Relaxed structures: Fm-3m Ag(111) on Fm-3m Cs2SnCl6(111)

7 cells of Ag(111) on 1 of Cs2SnCl6(111), with [3-1-2] along [10-1]; the film is strained by −4.8% and −4.8% in the plane and +3.9% along its normal. The learned potential PET-MAD placed the film on the substrate, for up to three pairs of terminations. DFT then relaxed up to 6 Å on each side of the interface, with the rest of the substrate held and the rest of the film rigid, and the same atoms of each slab alone.

The interface (35 Ag, 24 Cl, 8 Cs and 4 Sn atoms), relaxed in r2SCAN+rVV10:
71
Lattice="7.2744 0 0 -3.6372 6.2998 0 0 0 48" pbc="T T F"
Cl 1.733 1.007 7.199
Cl 5.534 1.004 7.202
Cs -0.001 4.2 7.185
Cl 3.634 4.295 7.197
Sn 7.271 0.001 8.599
Cl -0.002 1.998 10.032
Cl -1.909 5.303 10.031
Cl 1.906 5.302 10.031
Cs 3.64 2.105 10.131
Cs 0 0 13.102
Cl 3.637 0.098 13.172
Cl 1.904 3.101 13.172
Cl 5.371 3.101 13.172
Sn 3.637 2.1 14.587
Cl 1.904 1.099 16.003
Cl 5.371 1.099 16.003
Cl 3.637 4.102 16.003
Cs 0 4.2 16.072
Cs 3.637 2.1 19.042
Cl 0 2.198 19.111
Cl -1.734 5.201 19.111
Cl 1.734 5.201 19.111
Sn 0 4.2 20.527
Cl -1.734 3.199 21.942
Cl 1.734 3.199 21.942
Cl 0 6.202 21.942
Cs 0 0 22.012
Cs -0.018 4.197 24.983
Cl 1.718 1.011 25.061
Cl 5.505 0.997 25.05
Cl 3.628 4.286 25.056
Sn 3.609 6.299 26.513
Cs 3.612 2.099 27.69
Cl -0.051 2.022 27.987
Cl -1.91 5.303 27.998
Cl 1.853 5.265 27.973
Ag -0.753 1.449 30.942
Ag 2.36 5.036 30.922
Ag -2.303 5.937 30.934
Ag -0.232 4.141 30.988
Ag 3.927 0.542 31.085
Ag 1.845 2.34 31.071
Ag 4.442 3.241 31.097
Ag 3.402 6.238 33.384
Ag 2.355 0.837 33.485
Ag 4.967 1.736 33.494
Ag 0.275 2.639 33.464
Ag 2.88 3.547 33.487
Ag -1.79 4.45 33.47
Ag 0.81 5.332 33.464
Ag 5.468 0.209 35.899
Ag 0.792 1.109 35.899
Ag 3.39 2.009 35.899
Ag -1.287 2.909 35.899
Ag 1.311 3.809 35.899
Ag 3.909 4.708 35.899
Ag -0.767 5.609 35.899
Ag 3.915 0.508 38.336
Ag -0.762 1.408 38.336
Ag 1.836 2.308 38.336
Ag 4.434 3.208 38.336
Ag -0.242 4.108 38.336
Ag 2.356 5.008 38.336
Ag -2.321 5.908 38.336
Ag 2.356 0.809 40.805
Ag 4.954 1.708 40.805
Ag 0.277 2.608 40.805
Ag 2.875 3.509 40.805
Ag -1.801 4.409 40.805
Ag 0.797 5.308 40.805
Ag 3.395 6.208 40.805

The slab of Fm-3m Cs2SnCl6(111) alone (24 Cl, 8 Cs and 4 Sn atoms), relaxed in r2SCAN+rVV10:
36
Lattice="7.2744 0 0 -3.6372 6.2998 0 0 0 34.56" pbc="T T F"
Cl 1.733 1.007 6.927
Cl 5.534 1.004 6.93
Cs -0.001 4.2 6.913
Cl 3.634 4.295 6.925
Sn 7.271 0.001 8.327
Cl -0.002 1.998 9.76
Cl -1.909 5.303 9.759
Cl 1.906 5.302 9.759
Cs 3.64 2.105 9.86
Cs 0 0 12.831
Cl 3.637 0.098 12.9
Cl 1.904 3.101 12.9
Cl 5.371 3.101 12.9
Sn 3.637 2.1 14.316
Cl 1.904 1.099 15.731
Cl 5.371 1.099 15.731
Cl 3.637 4.102 15.731
Cs 0 4.2 15.801
Cs 3.637 2.1 18.77
Cl 0 2.198 18.84
Cl -1.734 5.201 18.84
Cl 1.734 5.201 18.84
Sn 0 4.2 20.255
Cs 0 0 21.74
Cl -1.734 3.199 21.671
Cl 1.734 3.199 21.671
Cl 0 6.202 21.671
Cs 0.005 4.193 24.711
Cl 1.725 0.993 24.812
Cl 5.545 0.992 24.815
Cl 3.634 4.3 24.812
Sn 3.636 6.294 26.25
Cl -0.002 2.002 27.646
Cs 3.633 2.095 27.64
Cl -1.902 5.289 27.647
Cl 1.896 5.289 27.643

The strained slab of Fm-3m Ag(111) alone (35 Ag atoms), relaxed in r2SCAN+rVV10:
35
Lattice="7.2744 0 0 -3.6372 6.2998 0 0 0 23.04" pbc="T T F"
Ag 3.911 0.539 6.614
Ag -0.765 1.439 6.614
Ag 1.833 2.339 6.614
Ag 4.431 3.239 6.614
Ag -0.246 4.139 6.614
Ag 2.352 5.039 6.614
Ag -2.324 5.939 6.614
Ag 2.352 0.841 9.083
Ag 4.95 1.741 9.083
Ag 0.274 2.641 9.083
Ag 2.872 3.541 9.083
Ag -1.805 4.441 9.083
Ag 0.793 5.341 9.083
Ag 3.391 6.241 9.083
Ag 5.468 0.243 11.52
Ag 0.791 1.143 11.52
Ag 3.389 2.043 11.52
Ag -1.287 2.943 11.52
Ag 1.311 3.843 11.52
Ag 3.909 4.743 11.52
Ag -0.767 5.643 11.52
Ag 3.914 0.543 13.957
Ag -0.762 1.443 13.957
Ag 1.836 2.343 13.957
Ag 4.434 3.243 13.957
Ag -0.242 4.143 13.957
Ag 2.356 5.043 13.957
Ag -2.321 5.943 13.957
Ag 2.355 0.843 16.426
Ag 4.954 1.743 16.426
Ag 0.277 2.643 16.426
Ag 2.875 3.543 16.426
Ag -1.801 4.443 16.426
Ag 0.797 5.343 16.426
Ag 3.395 6.243 16.426
